Relaxed surfaces of BeGa2Pt2 (P-3m1)

Miller indices refer to the conventional cell with roughly a = 4.0 Å, c = 5.2 Å. A slab's termination, or an adsorbate's site, needn't be the most stable one. Unless it was free, the lattice is the bulk crystal's, which may come from another functional.

A (0001) slab (3 Be, 6 Ga and 6 Pt atoms), relaxed in PBEsol:
15
Lattice="4.0293 0 0 -2.0146 3.4895 0 0 0 28.4474" pbc="T T F"
Ga 0 2.326 7.162
Pt 2.015 1.163 8.137
Be 0 0 9.005
Pt 0 2.326 9.829
Ga 2.015 1.163 10.846
Ga 0 2.326 12.357
Pt 2.015 1.163 13.41
Be 0 0 14.224
Pt 0 2.326 15.037
Ga 2.015 1.163 16.091
Ga 0 2.326 17.602
Pt 2.015 1.163 18.619
Be 0 0 19.443
Pt 0 2.326 20.31
Ga 2.015 1.163 21.285

A (01-11) slab (5 Be, 10 Ga and 10 Pt atoms), relaxed in PBEsol:
25
Lattice="4.0293 0 0 -2.0146 6.2916 0 0 0 27.6222" pbc="T T F"
Ga 2.015 3.57 7.274
Pt 0 5.028 7.63
Be 2.015 6.284 8.058
Pt 2.015 1.326 8.497
Ga 0 2.795 8.868
Ga 0 5.413 10.088
Pt 0 0.618 10.446
Be 2.015 2.004 10.814
Pt 0 3.262 11.394
Ga 2.015 4.789 11.837
Ga 0 1.029 12.944
Pt 2.015 2.552 13.266
Be 0 3.871 13.811
Pt 2.015 5.19 14.356
Ga 2.015 0.421 14.678
Ga 2.015 2.952 15.785
Pt 0 4.48 16.228
Be 2.015 5.737 16.809
Pt 2.015 0.831 17.176
Ga 0 2.328 17.534
Ga 0 4.946 18.754
Pt 0 0.124 19.125
Be 2.015 1.457 19.564
Pt 0 2.714 19.992
Ga 2.015 4.171 20.348

A (10-10) slab (5 Be, 10 Ga and 10 Pt atoms), relaxed in PBEsol with the first 12 atoms held:
25
Lattice="4.0293 0 0 0 5.2353 0 0 0 30.5042" pbc="T T F"
Pt 0 0.812 11.763
Ga 0 3.357 11.763
Ga 2.015 1.878 12.926
Pt 2.015 4.423 12.926
Be 0 0 14.089
Pt 2.015 0.812 15.252
Ga 2.015 3.357 15.252
Ga 0 1.878 16.415
Pt 0 4.423 16.415
Be 2.015 0 17.578
Pt 0 0.812 18.742
Ga 0 3.357 18.742
Be 0 0.514 7.45
Ga 2.015 3.35 8.214
Pt 2.015 0.812 8.274
Pt 0 4.421 9.405
Ga 0 1.918 9.503
Be 2.015 5.101 10.594
Ga 2.015 1.879 19.923
Pt 2.015 4.414 19.896
Be 0 5.223 21.043
Pt 2.015 0.829 22.23
Ga 2.015 3.365 22.249
Pt 0 4.392 23.209
Ga 0 1.853 23.31

A (02-21) slab (14 Be, 28 Ga and 28 Pt atoms), relaxed in PBEsol:
70
Lattice="4.0293 0 0 0 22.0735 0 0 0 25.8066" pbc="T T F"
Be 0 0.526 7.322
Ga 2.015 3.637 7.357
Ga 0 14.67 7.397
Pt 2.015 1.102 8.016
Pt 2.015 15.967 8.041
Pt 0 4.957 8.075
Pt 0 12.224 8.15
Ga 0 2.531 8.734
Ga 2.015 13.496 8.735
Ga 2.015 20.606 8.723
Be 2.015 6.085 8.792
Ga 0 9.606 8.81
Be 0 17.107 8.783
Pt 2.015 18.253 9.505
Pt 0 7.22 9.575
Pt 2.015 10.938 9.598
Pt 0 21.963 9.578
Ga 2.015 8.546 10.363
Be 0 12.122 10.445
Ga 0 19.581 10.359
Be 2.015 0.898 10.482
Ga 2.015 15.722 10.531
Ga 0 4.685 10.564
Pt 0 2.236 11.211
Pt 0 17.098 11.236
Pt 2.015 6.03 11.278
Pt 2.015 13.298 11.269
Ga 2.015 3.589 12.04
Be 0 7.296 11.997
Ga 0 14.667 12.02
Be 2.015 18.301 11.996
Ga 2.015 10.716 12.112
Ga 0 21.753 12.117
Pt 2.015 1.078 12.863
Pt 2.015 8.313 12.945
Pt 0 12.103 12.862
Pt 0 19.338 12.944
Ga 0 9.7 13.695
Ga 2.015 20.737 13.689
Be 0 2.115 13.811
Ga 2.015 5.75 13.786
Be 2.015 13.12 13.81
Ga 0 16.828 13.767
Pt 0 7.119 14.537
Pt 0 14.386 14.528
Pt 2.015 3.318 14.571
Pt 2.015 18.181 14.596
Ga 2.015 15.732 15.243
Ga 0 4.694 15.275
Be 0 19.518 15.325
Ga 2.015 0.835 15.448
Be 2.015 8.294 15.362
Ga 0 11.871 15.443
Pt 0 9.479 16.209
Pt 2.015 13.197 16.232
Pt 2.015 20.527 16.228
Pt 0 2.163 16.302
Be 2.015 3.309 17.024
Ga 2.015 10.81 16.997
Be 0 14.332 17.014
Ga 0 6.921 17.071
Ga 2.015 17.885 17.073
Ga 0 21.884 17.084
Pt 2.015 8.193 17.657
Pt 2.015 15.459 17.732
Pt 0 4.45 17.766
Pt 0 19.315 17.79
Ga 2.015 5.746 18.409
Ga 0 16.78 18.45
Be 2.015 19.891 18.484
